Relaxed surfaces of ZrTi5N4 (C2/m)

Miller indices refer to the conventional cell with roughly a = 13.1 Å, b = 3.1 Å, c = 6.2 Å, beta = 105.3°. A slab's termination, or an adsorbate's site, needn't be the most stable one. Unless it was free, the lattice is the bulk crystal's, which may come from another functional.

A (100) slab with H added as an adsorbate (1 H, 16 N, 20 Ti and 4 Zr atoms), relaxed in RPBE with the first 28 atoms held:
41
Lattice="6.1864 0 0 0 6.2311 0 0 0 25.6956" pbc="T T F"
N 0 2.846 6.282
N 3.093 2.846 6.282
Zr 1.547 4.496 6.371
Zr 4.64 4.496 6.371
N 0 6.134 6.379
N 3.093 6.134 6.379
Ti 1.547 1.386 6.633
Ti 4.64 1.386 6.633
Ti 0 3.038 8.458
Ti 3.093 3.038 8.458
N 1.547 4.487 8.507
N 4.64 4.487 8.507
Ti 0 5.911 8.565
Ti 3.093 5.911 8.565
Ti 1.547 1.394 10.486
Ti 4.64 1.394 10.486
N 0 2.826 10.476
N 3.093 2.826 10.476
Ti 1.547 4.289 10.586
Ti 4.64 4.289 10.586
N 1.547 1.14 12.61
N 4.64 1.14 12.61
Zr 0 2.799 12.687
Zr 3.093 2.799 12.687
Ti 0 5.914 12.687
Ti 3.093 5.914 12.687
N 1.547 4.458 12.765
N 4.64 4.458 12.765
Ti 1.547 1.297 14.803
Ti 4.64 1.298 14.807
N 0 2.785 14.887
N 3.093 2.785 14.887
Ti 4.64 4.242 14.856
Ti 1.547 4.253 14.869
Ti 3.101 6.023 16.702
Ti 6.178 6.023 16.702
Ti 3.097 2.542 16.862
Ti 6.183 2.542 16.862
H 1.547 4.242 16.901
N 1.547 1.154 17.031
N 4.64 1.158 17.02

A (100) slab with H added as an adsorbate (1 H, 16 N, 20 Ti and 4 Zr atoms), relaxed in RPBE with the first 28 atoms held:
41
Lattice="6.1864 0 0 0 6.2311 0 0 0 25.6956" pbc="T T F"
N 0 2.846 6.282
N 3.093 2.846 6.282
Zr 1.547 4.496 6.371
Zr 4.64 4.496 6.371
N 0 6.134 6.379
N 3.093 6.134 6.379
Ti 1.547 1.386 6.633
Ti 4.64 1.386 6.633
Ti 0 3.038 8.458
Ti 3.093 3.038 8.458
N 1.547 4.487 8.507
N 4.64 4.487 8.507
Ti 0 5.911 8.565
Ti 3.093 5.911 8.565
Ti 1.547 1.394 10.486
Ti 4.64 1.394 10.486
N 0 2.826 10.476
N 3.093 2.826 10.476
Ti 1.547 4.289 10.586
Ti 4.64 4.289 10.586
N 1.547 1.14 12.61
N 4.64 1.14 12.61
Zr 0 2.799 12.687
Zr 3.093 2.799 12.687
Ti 0 5.914 12.687
Ti 3.093 5.914 12.687
N 1.547 4.458 12.765
N 4.64 4.458 12.765
Ti 1.55 1.314 14.82
Ti 4.636 1.314 14.82
Ti 1.549 4.239 14.848
Ti 4.637 4.239 14.848
N 0 2.775 14.909
N 3.093 2.785 14.883
Ti 3.093 6.017 16.684
Ti 0 5.927 16.807
Ti 3.093 2.54 16.87
Ti 0 2.624 16.932
N 1.535 1.167 17.012
N 4.651 1.167 17.012
H 0.001 4.301 17.91

A (100) slab with OH added as an adsorbate (1 H, 16 N, 1 O, 20 Ti and 4 Zr atoms), relaxed in RPBE with the first 28 atoms held:
42
Lattice="6.1864 0 0 0 6.2311 0 0 0 25.6956" pbc="T T F"
N 0 2.846 6.282
N 3.093 2.846 6.282
Zr 1.547 4.496 6.371
Zr 4.64 4.496 6.371
N 0 6.134 6.379
N 3.093 6.134 6.379
Ti 1.547 1.386 6.633
Ti 4.64 1.386 6.633
Ti 0 3.038 8.458
Ti 3.093 3.038 8.458
N 1.547 4.487 8.507
N 4.64 4.487 8.507
Ti 0 5.911 8.565
Ti 3.093 5.911 8.565
Ti 1.547 1.394 10.486
Ti 4.64 1.394 10.486
N 0 2.826 10.476
N 3.093 2.826 10.476
Ti 1.547 4.289 10.586
Ti 4.64 4.289 10.586
N 1.547 1.14 12.61
N 4.64 1.14 12.61
Zr 0 2.799 12.687
Zr 3.093 2.799 12.687
Ti 0 5.914 12.687
Ti 3.093 5.914 12.687
N 1.547 4.458 12.765
N 4.64 4.458 12.765
Ti 1.54 1.314 14.816
Ti 4.646 1.316 14.82
N 0.001 2.78 14.921
N 3.092 2.78 14.875
Ti 1.547 4.235 14.853
Ti 4.639 4.234 14.855
Ti 3.094 6.017 16.622
Ti 3.096 2.52 16.85
Ti 6.179 5.929 16.899
N 1.518 1.157 17.015
N 4.667 1.158 17.008
Ti 6.186 2.66 16.963
O 6.175 4.322 18.279
H 0.824 4.341 18.783

A (100) slab with OH added as an adsorbate (1 H, 16 N, 1 O, 20 Ti and 4 Zr atoms), relaxed in RPBE with the first 28 atoms held:
42
Lattice="6.1864 0 0 0 6.2311 0 0 0 25.6956" pbc="T T F"
N 0 2.846 6.282
N 3.093 2.846 6.282
Zr 1.547 4.496 6.371
Zr 4.64 4.496 6.371
N 0 6.134 6.379
N 3.093 6.134 6.379
Ti 1.547 1.386 6.633
Ti 4.64 1.386 6.633
Ti 0 3.038 8.458
Ti 3.093 3.038 8.458
N 1.547 4.487 8.507
N 4.64 4.487 8.507
Ti 0 5.911 8.565
Ti 3.093 5.911 8.565
Ti 1.547 1.394 10.486
Ti 4.64 1.394 10.486
N 0 2.826 10.476
N 3.093 2.826 10.476
Ti 1.547 4.289 10.586
Ti 4.64 4.289 10.586
N 1.547 1.14 12.61
N 4.64 1.14 12.61
Zr 0 2.799 12.687
Zr 3.093 2.799 12.687
Ti 0 5.914 12.687
Ti 3.093 5.914 12.687
N 1.547 4.458 12.765
N 4.64 4.458 12.765
Ti 1.546 1.318 14.817
Ti 4.64 1.283 14.819
Ti 4.64 4.261 14.783
N 3.106 2.786 14.905
N 6.173 2.786 14.905
Ti 1.547 4.255 14.857
Ti 3.093 5.989 16.736
Ti 6.184 5.99 16.736
Ti 0.013 2.519 16.892
Ti 3.079 2.52 16.892
N 1.546 1.131 17.016
N 4.639 1.154 17.036
O 4.635 4.271 17.496
H 4.633 4.321 18.47

A (11-2) slab with H added as an adsorbate (1 H, 16 N, 20 Ti and 4 Zr atoms), relaxed in RPBE with the first 20 atoms held:
41
Lattice="6.7665 0 0 2.9943 8.2542 0 0 0 21.7532" pbc="T T F"
N 4.663 0.756 6.24
N 7.475 2.193 6.205
N 2.247 6.093 6.24
N 5.076 7.514 6.218
Ti 4.283 5.635 6.446
Ti 7.051 6.98 6.434
Zr 9.737 8.225 6.354
Ti 2.685 1.247 6.487
Ti 5.459 2.665 6.468
Ti 8.265 4.173 6.51
Ti 5.034 7.577 8.448
Ti 4.754 0.724 8.455
N 5.396 2.786 8.513
N 8.186 4.21 8.467
N 2.786 1.317 8.562
Zr 7.47 2.04 8.552
Ti 3.431 3.362 8.62
Ti 6.089 4.795 8.589
Ti 9.005 6.205 8.551
N 2.982 8.172 8.568
Ti 5.452 2.827 10.63
Ti 2.815 1.378 10.666
Zr 8.184 4.141 10.701
N 6.098 4.86 10.69
N 8.891 6.27 10.698
Ti 9.631 8.237 10.7
N 7.465 1.969 10.782
N 3.489 3.394 10.761
Ti 4.128 5.46 10.798
Ti 6.831 6.853 10.787
Ti 7.387 2.008 12.722
Ti 3.456 3.451 12.829
Ti 6.2 4.947 12.751
Ti 4.811 7.449 12.797
Ti 4.563 0.595 12.901
Zr 8.902 6.21 12.899
N 6.619 0.095 13.005
N 8.179 3.973 13.039
N 4.218 5.408 12.999
N 6.794 6.933 13.02
H 4.102 2.1 14

A (11-2) slab with H added as an adsorbate (1 H, 16 N, 20 Ti and 4 Zr atoms), relaxed in RPBE with the first 20 atoms held:
41
Lattice="6.7665 0 0 2.9943 8.2542 0 0 0 21.7532" pbc="T T F"
N 4.663 0.756 6.24
N 7.475 2.193 6.205
N 2.247 6.093 6.24
N 5.076 7.514 6.218
Ti 4.283 5.635 6.446
Ti 7.051 6.98 6.434
Zr 9.737 8.225 6.354
Ti 2.685 1.247 6.487
Ti 5.459 2.665 6.468
Ti 8.265 4.173 6.51
Ti 5.034 7.577 8.448
Ti 4.754 0.724 8.455
N 5.396 2.786 8.513
N 8.186 4.21 8.467
N 2.786 1.317 8.562
Zr 7.47 2.04 8.552
Ti 3.431 3.362 8.62
Ti 6.089 4.795 8.589
Ti 9.005 6.205 8.551
N 2.982 8.172 8.568
Ti 5.457 2.816 10.633
Ti 2.785 1.388 10.668
N 3.489 3.4 10.737
Zr 8.18 4.144 10.699
N 6.099 4.866 10.691
N 8.899 6.266 10.687
Ti 9.655 8.231 10.701
N 7.462 1.976 10.78
Ti 4.131 5.459 10.799
Ti 6.849 6.861 10.802
Ti 7.38 2.018 12.744
Ti 4.618 0.547 12.802
H 2.654 1.41 12.775
Ti 3.432 3.514 12.779
Ti 6.204 4.931 12.765
Ti 4.822 7.438 12.823
Zr 8.906 6.208 12.902
N 6.64 0.081 13.015
N 4.224 5.422 13.016
N 6.802 6.919 13.038
N 8.174 3.989 13.053

A (11-2) slab with OH added as an adsorbate (1 H, 16 N, 1 O, 20 Ti and 4 Zr atoms), relaxed in RPBE with the first 20 atoms held:
42
Lattice="6.7665 0 0 2.9943 8.2542 0 0 0 21.7532" pbc="T T F"
N 4.663 0.756 6.24
N 7.475 2.193 6.205
N 2.247 6.093 6.24
N 5.076 7.514 6.218
Ti 4.283 5.635 6.446
Ti 7.051 6.98 6.434
Zr 9.737 8.225 6.354
Ti 2.685 1.247 6.487
Ti 5.459 2.665 6.468
Ti 8.265 4.173 6.51
Ti 5.034 7.577 8.448
Ti 4.754 0.724 8.455
N 5.396 2.786 8.513
N 8.186 4.21 8.467
N 2.786 1.317 8.562
Zr 7.47 2.04 8.552
Ti 3.431 3.362 8.62
Ti 6.089 4.795 8.589
Ti 9.005 6.205 8.551
N 2.982 8.172 8.568
Ti 5.446 2.829 10.638
Ti 2.823 1.383 10.686
Zr 8.187 4.145 10.697
N 6.097 4.857 10.684
N 8.888 6.273 10.697
Ti 9.635 8.232 10.688
N 7.465 1.971 10.775
N 3.488 3.4 10.761
Ti 4.127 5.462 10.795
Ti 6.829 6.851 10.784
Ti 7.39 2.01 12.699
Ti 6.202 4.951 12.739
Ti 4.806 7.443 12.763
Ti 3.458 3.45 12.853
Zr 8.904 6.211 12.896
N 6.614 0.099 13.002
Ti 4.558 0.601 12.957
N 8.179 3.982 13.031
N 4.217 5.407 13.006
N 6.797 6.939 13.011
O 4.011 2.055 14.321
H 4.749 2.374 14.869

A (11-3) slab (28 N, 35 Ti and 7 Zr atoms), relaxed in r2SCAN with the first 27 atoms held:
70
Lattice="6.6952 0 0 -3.0251 10.4439 0 0 0 26.5809" pbc="T T F"
Ti 1.811 0.626 11.229
N 3.762 0.05 11.254
Zr 2.8 9.787 11.421
Ti 0.12 8.505 11.613
N -1.831 9.081 11.588
Ti 4.155 7.139 11.917
N 2.108 7.71 11.937
Ti 1.315 5.789 12.272
N 0.523 3.867 12.607
Ti 5.171 4.439 12.627
Ti 2.511 3.072 12.931
N 4.462 2.497 12.956
Zr -0.17 1.79 13.123
Ti 3.845 0.508 13.315
N 1.894 1.084 13.29
Ti -1.84 9.586 13.619
N 2.808 10.157 13.64
Ti 2.016 8.236 13.974
N 1.223 6.314 14.309
Ti -0.824 6.886 14.329
Ti 3.211 5.519 14.634
N 5.162 4.944 14.659
Zr 0.531 4.237 14.825
Ti 4.545 2.955 15.017
N 2.595 3.53 14.992
Ti 1.885 1.589 15.322
N -0.162 2.16 15.342
N 1.999 6.757 7.527
Ti 0.123 7.297 7.589
N -0.709 5.526 7.796
Ti 3.972 6.053 7.909
N 3.451 4.097 8.106
Zr 1.35 4.75 8.09
N 0.632 2.71 8.38
Ti 5.386 3.617 8.412
Ti 2.678 2.305 8.693
Ti -0.091 0.957 9.031
N 2.796 9.49 9.168
Ti 0.805 10.053 9.277
N 0.034 8.106 9.464
Ti -1.94 8.659 9.527
Zr 2.098 7.387 9.672
Ti -0.598 6.05 9.939
N 4.144 6.657 9.867
Ti 3.392 4.689 10.238
N 1.376 5.279 10.212
Ti 0.631 3.334 10.594
N -0.172 1.422 10.945
Ti 4.461 1.997 10.912
Ti 5.712 0.224 15.664
N 1.942 8.756 16.03
Ti -0.083 9.359 16.015
N -0.825 7.409 16.308
Ti 3.922 7.987 16.29
Zr 1.247 6.696 16.495
Ti -1.432 5.411 16.715
N 3.318 5.948 16.7
Ti 2.557 4.009 17.023
Ti -0.266 2.577 17.243
N 0.497 4.541 17.156
Ti 3.682 1.224 17.587
Ti -2.086 10.367 17.849
N 5.697 0.803 17.874
Zr 1.952 9.177 18.196
N -0.134 9.899 18.162
Ti -0.738 7.924 18.291
N 4.013 8.447 18.44
Ti 3.274 6.554 18.62
N 1.242 7.119 18.83
Ti 0.547 5.338 18.929

A (11-1) slab (32 N, 40 Ti and 8 Zr atoms), relaxed in r2SCAN:
80
Lattice="6.8955 0 0 2.4877 12.644 0 0 0 25.9214" pbc="T T F"
Ti 6.81 12.538 7.767
Ti 4.154 4.071 8.14
N 8.655 12.423 8.099
N 3.999 6.031 8.195
Ti 8.787 10.314 8.264
N 6.1 3.889 8.55
Ti 6.176 1.889 8.603
Ti 3.937 8.041 8.619
N 3.819 10.134 8.599
Zr 6.021 6.034 8.913
Zr 3.772 12.371 8.859
N 1.273 1.914 9.09
N 5.963 8.196 9.081
Ti 5.759 10.169 9.3
Ti 1.069 3.91 9.416
N 1.243 6.043 9.528
N 5.971 12.393 9.47
Ti 3.212 1.872 9.745
Ti 7.892 8.035 9.811
Ti 3.235 5.8 10.183
Ti 8.005 12.195 10.264
Ti 5.438 3.712 10.672
Ti 3.237 10.029 10.698
N 3.09 12.143 10.939
N 5.256 5.795 10.954
Ti 0.68 1.611 11.122
Ti 5.32 7.912 11.14
N 7.424 3.613 11.401
N 5.233 9.934 11.359
Zr 5.227 12.12 11.539
Zr 7.382 5.776 11.655
N 2.696 1.653 11.791
N 7.368 7.949 11.829
Ti 2.514 3.652 12.121
Ti 7.217 9.957 12.084
N 2.641 5.784 12.248
N 7.365 12.127 12.214
Ti 4.647 1.597 12.547
Ti 2.447 7.852 12.559
Ti 2.452 12.008 12.939
Ti 4.63 5.62 12.983
Ti 6.842 3.388 13.374
Ti 4.635 9.777 13.362
N 6.612 5.502 13.708
N 4.44 11.844 13.674
Ti 2.079 1.332 13.8
Ti 6.76 7.672 13.837
N 1.898 3.331 14.13
N 6.609 9.679 14.093
Zr 6.595 11.853 14.267
Zr 1.854 5.509 14.382
N 4.065 1.372 14.52
N 1.848 7.695 14.562
Ti 3.914 3.374 14.8
Ti 8.656 9.717 14.782
N 3.992 5.486 14.983
N 8.721 11.834 14.968
Ti 6.051 1.273 15.25
Ti 3.845 7.599 15.223
Ti 5.971 5.434 15.658
Ti 3.847 11.828 15.738
Ti 6.085 9.594 16.111
Ti 1.382 3.113 16.177
N 5.839 11.585 16.393
Ti 3.524 1.075 16.505
N 1.11 5.235 16.452
Ti 8.218 7.459 16.621
N 3.321 3.071 16.832
N 8.014 9.433 16.84
Zr 7.956 11.594 17.008
Zr 3.31 5.258 17.062
Ti 5.313 3.096 17.319
N 3.262 7.494 17.323
Ti 3.145 9.588 17.303
N 5.389 1.096 17.372
Ti 5.19 7.315 17.658
N 3.083 11.598 17.726
Ti 0.44 0.914 17.781
N 5.322 5.205 17.823
Ti 7.166 5.09 18.155

A (11-3) slab (28 N, 35 Ti and 7 Zr atoms), relaxed in r2SCAN with the first 25 atoms held:
70
Lattice="6.6952 0 0 -3.0251 10.4439 0 0 0 26.611" pbc="T T F"
Ti 0.12 8.505 11.288
N -1.831 9.081 11.263
Ti 4.155 7.139 11.593
N 2.108 7.71 11.613
Ti 1.315 5.789 11.947
N 0.523 3.867 12.282
Ti 5.171 4.439 12.302
N 4.462 2.497 12.632
Ti 2.511 3.072 12.607
Zr -0.17 1.79 12.798
Ti 3.845 0.508 12.99
N 1.894 1.084 12.965
Ti -1.84 9.586 13.295
N 2.808 10.157 13.315
Ti 2.016 8.236 13.65
N 1.223 6.314 13.984
Ti -0.824 6.886 14.004
N 5.162 4.944 14.334
Ti 3.211 5.519 14.309
Zr 0.531 4.237 14.501
Ti 4.545 2.955 14.693
N 2.595 3.53 14.668
Ti 1.885 1.589 14.997
N -0.162 2.16 15.017
Ti 5.741 0.239 15.352
N -0.742 5.338 7.597
Ti 4.129 5.834 7.613
Zr 1.289 4.739 7.747
N 3.423 4.022 7.798
N 0.673 2.716 8.113
Ti 5.36 3.474 8.193
Ti 2.651 2.27 8.392
Ti -0.083 0.927 8.728
N 2.792 9.474 8.822
Ti 0.799 10.036 8.964
N 0.026 8.14 9.158
Zr 2.074 7.398 9.32
Ti -1.917 8.673 9.27
Ti -0.569 6.135 9.529
N 4.161 6.677 9.493
N 1.354 5.288 9.847
Ti 3.377 4.715 9.933
Ti 0.629 3.346 10.279
N -0.157 1.399 10.641
Ti 4.483 1.966 10.604
Ti 1.817 0.621 10.909
N 3.772 0.037 10.971
Zr 2.799 9.76 11.135
N 1.934 8.776 15.705
Ti -0.113 9.347 15.702
N -0.834 7.397 16.007
Ti 3.916 8.005 15.963
Zr 1.231 6.705 16.166
N 3.28 5.989 16.317
Ti -1.478 5.424 16.38
Ti 2.682 3.979 16.73
N 0.577 4.576 16.714
Ti -0.342 2.652 17.119
Ti 3.677 1.232 17.295
N 5.689 0.747 17.516
Ti -2.093 10.346 17.564
N -0.143 9.871 17.845
Zr 1.942 9.151 17.873
Ti -0.732 7.887 18.002
N 4.013 8.435 18.134
Ti 3.218 6.54 18.282
N 1.225 7.06 18.467
Ti 0.52 5.085 18.564
N -0.659 3.595 18.936
Ti 4.265 3.925 18.973

A (001) slab (24 N, 30 Ti and 6 Zr atoms), relaxed in r2SCAN:
60
Lattice="6.1236 0 0 1.5309 6.5178 0 0 0 32.8929" pbc="T T F"
Ti 6.127 0.868 7.73
Ti 1.444 3.344 8.588
Ti 4.672 3.326 8.608
N 1.49 1.255 8.844
N 4.634 1.249 8.852
Ti 3.045 5.741 9.606
Ti 6.142 5.755 9.628
N 3.055 3.719 9.859
N 6.129 3.737 9.952
Zr 3.059 1.599 10.414
Zr 6.126 1.62 10.573
N 1.538 5.997 11.043
N 4.588 6.012 11.012
Ti 1.545 3.993 11.364
Ti 4.579 3.999 11.356
N 1.553 1.961 12.103
N 4.572 1.962 12.103
Ti 3.075 6.38 12.395
Ti 6.112 6.384 12.4
Ti 3.062 2.423 13.446
Ti 6.124 2.423 13.466
Ti 1.53 4.967 14.526
Ti 4.594 4.967 14.527
N 1.532 2.871 14.842
N 4.592 2.871 14.842
Ti 1.531 0.834 15.561
Ti 4.592 0.832 15.557
N 3.063 5.347 15.901
N 6.123 5.346 15.905
Zr 3.062 3.226 16.446
Zr 6.124 3.224 16.447
N 3.063 1.104 16.988
N 6.122 1.103 16.992
Ti 1.53 5.616 17.332
Ti 4.593 5.617 17.336
N 1.53 3.579 18.051
N 4.593 3.578 18.051
Ti 1.532 1.482 18.367
Ti 4.592 1.483 18.366
Ti 3.061 4.027 19.427
Ti 6.123 4.027 19.447
Ti 3.073 0.065 20.493
Ti 6.11 0.069 20.498
N 1.509 4.489 20.79
N 4.614 4.488 20.79
Ti 1.516 2.457 21.529
Ti 4.607 2.451 21.537
N 4.597 0.438 21.881
N 1.524 0.453 21.85
Zr 3.06 4.83 22.32
Zr 6.127 4.851 22.479
N 3.056 2.713 22.941
N 6.13 2.731 23.034
Ti 3.044 0.695 23.265
Ti 6.141 0.709 23.287
N 1.572 5.195 24.049
N 4.551 5.201 24.041
Ti 1.618 3.105 24.305
Ti 4.513 3.123 24.285
Ti 3.058 5.581 25.163

A (11-1) slab (16 N, 20 Ti and 4 Zr atoms), relaxed in r2SCAN with the first 17 atoms held:
40
Lattice="6.6952 0 0 2.2699 6.5112 0 0 0 25.5179" pbc="T T F"
Ti 4.715 0.002 10.685
N 2.764 0.506 10.965
Zr 0.7 1.196 11.192
N 5.331 1.885 11.419
Ti 3.38 2.389 11.699
N 1.392 3.236 11.838
Ti 6.041 3.713 12.154
Ti 2.185 5.049 12.557
Ti 5.024 6.385 12.961
N 0.708 0.351 13.277
Ti 5.415 1.198 13.416
N 3.464 1.702 13.695
Zr 1.4 2.391 13.922
N 6.031 3.081 14.15
Ti 4.081 3.585 14.429
N 2.092 4.432 14.568
Ti 6.741 4.909 14.884
Ti 3.455 4.104 7.767
N 8.27 4.635 7.765
Ti 6.35 5.28 8.146
N 4.342 5.852 8.132
Zr 6.695 0.028 8.484
N 4.624 0.684 8.649
Ti 2.664 1.128 8.973
N 7.379 2.021 9.091
Ti 5.383 2.454 9.388
Ti 1.516 3.832 9.763
Ti 4.292 5.177 10.235
N 2.246 5.707 10.522
Ti 2.784 6.248 15.249
Ti 3.432 1.136 15.75
N 1.386 1.582 16.03
Ti 6.088 2.472 16.209
N 4.148 2.93 16.447
Zr 2.091 3.672 16.65
Ti 4.769 4.863 16.905
N 6.693 4.293 16.978
N 2.778 5.551 17.429
Ti 7.426 6.102 17.361
Ti 1.268 0.726 17.738

A (401) slab (20 N, 25 Ti and 5 Zr atoms), relaxed in r2SCAN with the first 22 atoms held:
50
Lattice="3.0618 0 0 1.5309 15.4017 0 0 0 28.853" pbc="T T F"
N 1.531 9.809 11.802
N 3.062 4.717 12.008
Ti 3.062 1.137 12.502
Zr 3.062 11.279 12.548
Ti 1.531 6.019 12.595
N 1.531 2.439 13.088
N 1.531 12.748 13.294
Ti 3.062 3.72 13.781
Ti 1.531 9.075 13.839
Ti 3.062 14.098 13.81
N 3.062 0.047 14.326
N 3.062 10.356 14.532
Ti 3.062 6.776 15.026
Zr 1.531 1.516 15.072
Ti 1.531 11.658 15.119
N 1.531 8.078 15.612
N 3.062 2.986 15.818
Ti 1.531 4.336 16.334
Ti 3.062 9.359 16.305
Ti 1.531 14.715 16.363
N 3.062 5.686 16.85
N 1.531 0.594 17.056
Zr 3.062 0.14 7.571
N 1.531 1.489 8.278
Ti 3.062 13.174 8.808
Ti 3.062 2.695 9.097
N 1.531 4.139 9.328
N 1.531 14.44 9.408
Zr 3.062 5.572 10.03
Ti 1.531 10.802 10.049
Ti 1.531 0.314 10.102
N 3.062 12.14 10.517
N 1.531 7.073 10.679
Ti 1.531 13.458 11.231
Ti 3.062 8.364 11.252
Ti 1.531 3.447 11.373
Ti 3.062 1.932 17.604
Zr 1.531 7.129 17.592
Ti 3.062 12.493 17.754
N 3.062 8.576 18.321
N 1.531 13.812 18.306
Ti 3.062 15.092 18.796
Ti 3.062 4.923 18.888
Ti 1.531 10.03 18.94
N 3.062 11.18 19.088
N 1.531 6.243 19.623
Ti 1.531 2.696 19.931
Ti 3.062 7.576 20.101
N 3.062 3.79 20.763
Ti 1.531 5.076 21.212
